Relaxed surfaces of Ti4GaC3 (P63/mmc)

Miller indices refer to the conventional cell with roughly a = 3.1 Å, c = 23.2 Å. A slab's termination, or an adsorbate's site, needn't be the most stable one. Unless it was free, the lattice is the bulk crystal's, which may come from another functional.

A (0001) slab (6 C, 2 Ga and 8 Ti atoms), relaxed in RPBE with the first 11 atoms held:
16
Lattice="3.1083 0 0 -1.5542 2.6919 0 0 0 35.9187" pbc="T T F"
C 0 1.795 10.654
Ti 1.554 0.897 12.012
C 0 0 13.216
Ti 0 1.795 14.421
C 1.554 0.897 15.779
Ti 0 0 16.836
Ga 0 1.795 19.083
Ti 0 0 21.33
C 1.554 0.897 22.386
Ti 0 1.795 23.745
C 0 0 24.949
Ga 1.554 0.897 7.366
Ti 0 0 9.589
Ti 1.554 0.897 26.144
C 0 1.795 27.54
Ti 0 0 28.543

A (0001) slab with CO added as an adsorbate (19 C, 6 Ga, 1 O and 24 Ti atoms), relaxed in RPBE with the first 39 atoms held:
50
Lattice="0 5.3838 0 -4.6625 2.6919 0 0 0 35.9187" pbc="T T F"
Ga -1.554 0.897 6.116
Ga -3.108 3.589 6.116
Ga 0 3.589 6.116
Ti 0 0 8.339
Ti -1.554 2.692 8.339
Ti -3.108 5.384 8.339
C -3.108 1.795 9.404
C 0 1.795 9.404
C -1.554 4.486 9.404
Ti -1.554 0.897 10.762
Ti -3.108 3.589 10.762
Ti 0 3.589 10.762
C 0 0 11.966
C -1.554 2.692 11.966
C -3.108 5.384 11.966
Ti -3.108 1.795 13.171
Ti 0 1.795 13.171
Ti -1.554 4.486 13.171
C -1.554 0.897 14.529
C -3.108 3.589 14.529
C 0 3.589 14.529
Ti 0 0 15.586
Ti -1.554 2.692 15.586
Ti -3.108 5.384 15.586
Ga -3.108 1.795 17.833
Ga 0 1.795 17.833
Ga -1.554 4.486 17.833
Ti 0 0 20.08
Ti -1.554 2.692 20.08
Ti -3.108 5.384 20.08
C -1.554 0.897 21.136
C -3.108 3.589 21.136
C 0 3.589 21.136
Ti -3.108 1.795 22.495
Ti 0 1.795 22.495
Ti -1.554 4.486 22.495
C 0 0 23.699
C -1.554 2.692 23.699
C -3.108 5.384 23.699
Ti -1.55 0.896 24.929
Ti -3.103 3.592 24.87
Ti -4.661 6.285 24.929
C -1.566 4.479 26.232
C -3.094 1.788 26.273
C -4.661 4.5 26.272
Ti -1.633 2.756 27.336
Ti -3.092 5.281 27.336
Ti -4.538 2.762 27.382
C -3.182 3.552 28.629
O -2.088 4.188 29.018

A (0001) slab with CO added as an adsorbate (19 C, 6 Ga, 1 O and 24 Ti atoms), relaxed in RPBE with the first 39 atoms held:
50
Lattice="0 5.3838 0 -4.6625 2.6919 0 0 0 35.9187" pbc="T T F"
Ga -1.554 0.897 6.116
Ga -3.108 3.589 6.116
Ga 0 3.589 6.116
Ti 0 0 8.339
Ti -1.554 2.692 8.339
Ti -3.108 5.384 8.339
C -3.108 1.795 9.404
C 0 1.795 9.404
C -1.554 4.486 9.404
Ti -1.554 0.897 10.762
Ti -3.108 3.589 10.762
Ti 0 3.589 10.762
C 0 0 11.966
C -1.554 2.692 11.966
C -3.108 5.384 11.966
Ti -3.108 1.795 13.171
Ti 0 1.795 13.171
Ti -1.554 4.486 13.171
C -1.554 0.897 14.529
C -3.108 3.589 14.529
C 0 3.589 14.529
Ti 0 0 15.586
Ti -1.554 2.692 15.586
Ti -3.108 5.384 15.586
Ga -3.108 1.795 17.833
Ga 0 1.795 17.833
Ga -1.554 4.486 17.833
Ti 0 0 20.08
Ti -1.554 2.692 20.08
Ti -3.108 5.384 20.08
C -1.554 0.897 21.136
C -3.108 3.589 21.136
C 0 3.589 21.136
Ti -3.108 1.795 22.495
Ti 0 1.795 22.495
Ti -1.554 4.486 22.495
C 0 0 23.699
C -1.554 2.692 23.699
C -3.108 5.384 23.699
Ti -1.553 0.897 24.901
Ti -3.108 3.59 24.901
Ti -4.656 6.285 24.902
C -3.125 7.169 26.138
C -4.636 4.478 26.338
C -1.549 4.514 26.338
Ti -1.611 2.659 27.307
Ti -3.121 5.47 27.321
Ti -4.595 8.022 27.321
C -2.852 1.943 28.695
O -3.98 6.675 28.922
